Relaxed structures: Fm-3m KBr(110) on R-3m KNdTe2(10-14)

3 cells of KBr(110) on 2 of KNdTe2(10-14), with [1-10] along [1-210]; the film is strained by −0.7% and −1.2% in the plane and +0.7% along its normal. The learned potential PET-MAD placed the film on the substrate, for up to three pairs of terminations. DFT then relaxed up to 6 Å on each side of the interface, with the rest of the substrate held and the rest of the film rigid, and the same atoms of each slab alone.

The interface (24 Br, 38 K, 14 Nd and 28 Te atoms), relaxed in r2SCAN+rVV10:
104
Lattice="4.5956 0 0 0 19.3924 0 0 0 53.76" pbc="T T F"
Te 2.303 8.787 6.999
Te 2.303 18.484 6.999
K 0.006 6.153 7.168
K 0.006 15.849 7.168
Te 2.299 3.461 7.326
Te 2.299 13.158 7.326
Nd 0.003 1.187 7.41
Nd 0.003 10.884 7.41
Te 4.595 1.319 10.54
Te 4.595 11.015 10.54
Nd 2.298 3.588 10.561
K 2.298 8.402 10.552
Nd 2.298 13.284 10.561
K 2.298 18.098 10.552
Te 4.591 5.808 10.693
Te 4.591 15.504 10.693
Te 2.298 3.623 13.817
Te 2.298 13.319 13.817
K 0 0.984 13.958
Nd 0 5.832 13.958
K 0 10.68 13.958
Nd 0 15.528 13.958
Te 2.298 8.041 14.099
Te 2.298 17.737 14.099
Te 0 5.801 17.148
Te 0 15.497 17.148
K 2.298 3.162 17.289
Nd 2.298 8.01 17.289
K 2.298 12.858 17.289
Nd 2.298 17.706 17.289
Te 0 0.523 17.43
Te 0 10.219 17.43
Te 2.298 7.979 20.479
Te 2.298 17.675 20.479
Nd 0 0.492 20.62
K 0 5.34 20.62
Nd 0 10.188 20.62
K 0 15.036 20.62
Te 2.298 2.701 20.761
Te 2.298 12.397 20.761
Te 4.595 0.496 23.704
Nd 2.297 2.705 23.895
Te 4.595 10.236 23.903
K 2.297 17.279 23.932
Te 4.595 4.902 24.119
K 2.297 7.541 24.143
Nd 2.297 12.438 24.074
Te 4.595 14.652 24.155
K 4.594 0.114 26.913
Te 2.296 2.491 27.003
Nd 4.594 4.621 27.268
Nd 0 14.979 27.311
Te 2.296 12.676 27.39
K 0.001 9.611 27.468
Te 2.297 17.111 27.462
Te 2.295 6.753 27.76
Br 4.589 3.27 30.163
K 4.582 18.809 30.292
Br 4.594 15.568 30.383
K 4.545 12.49 30.485
K 4.584 6.43 30.623
Br 4.592 9.485 30.637
K 2.287 2.995 32.558
Br 2.284 19.085 32.583
K 2.29 15.813 32.71
Br 2.285 6.187 32.847
K 2.289 9.425 32.815
Br 2.269 12.644 32.786
Br 4.581 2.94 35.066
K 4.581 6.172 35.066
Br 4.581 9.404 35.066
K 4.581 12.636 35.066
Br 4.581 15.868 35.066
K 4.581 19.101 35.066
K 2.283 2.94 37.397
Br 2.283 6.172 37.397
K 2.283 9.404 37.397
Br 2.283 12.636 37.397
K 2.283 15.868 37.397
Br 2.283 19.101 37.397
Br 4.581 2.94 39.728
K 4.581 6.172 39.728
Br 4.581 9.404 39.728
K 4.581 12.636 39.728
Br 4.581 15.868 39.728
K 4.581 19.101 39.728
K 2.283 2.94 42.058
Br 2.283 6.172 42.058
K 2.283 9.404 42.058
Br 2.283 12.636 42.058
K 2.283 15.868 42.058
Br 2.283 19.101 42.058
Br 4.579 2.942 44.396
K 4.587 6.172 44.431
Br 4.579 9.406 44.396
K 4.587 12.636 44.431
Br 4.579 15.871 44.396
K 4.587 19.101 44.431
K 2.276 2.934 46.626
K 2.276 9.398 46.626
K 2.276 15.862 46.626
Br 2.296 6.168 46.688
Br 2.296 12.633 46.688
Br 2.296 19.097 46.688

The strained slab of Fm-3m KBr(110) alone (24 Br and 24 K atoms), relaxed in r2SCAN+rVV10:
48
Lattice="4.5956 0 0 0 19.3924 0 0 0 30.24" pbc="T T F"
Br 4.588 2.939 6.993
Br 4.582 9.409 6.998
Br 4.593 15.868 6.994
K 4.587 6.174 7.055
K 4.575 12.638 7.051
K 4.573 19.102 7.059
K 2.284 2.938 9.252
Br 2.284 6.175 9.295
K 2.28 9.403 9.254
Br 2.279 12.636 9.291
K 2.289 15.867 9.255
Br 2.277 19.1 9.291
Br 4.58 2.942 11.626
K 4.58 6.174 11.626
Br 4.58 9.406 11.626
K 4.58 12.638 11.626
Br 4.58 15.87 11.626
K 4.58 19.102 11.626
K 2.282 2.942 13.957
Br 2.282 6.174 13.957
K 2.282 9.406 13.957
Br 2.282 12.638 13.957
K 2.282 15.87 13.957
Br 2.282 19.102 13.957
Br 4.58 2.942 16.287
K 4.58 6.174 16.287
Br 4.58 9.406 16.287
K 4.58 12.638 16.287
Br 4.58 15.87 16.287
K 4.58 19.102 16.287
K 2.282 2.942 18.618
Br 2.282 6.174 18.618
K 2.282 9.406 18.618
Br 2.282 12.638 18.618
K 2.282 15.87 18.618
Br 2.282 19.102 18.618
Br 4.577 2.944 20.955
K 4.586 6.174 20.99
Br 4.577 9.408 20.955
K 4.586 12.638 20.99
Br 4.577 15.873 20.955
K 4.586 19.102 20.99
K 2.275 2.936 23.185
Br 2.294 6.17 23.247
K 2.275 9.4 23.185
Br 2.294 12.634 23.247
K 2.275 15.864 23.185
Br 2.294 19.099 23.247
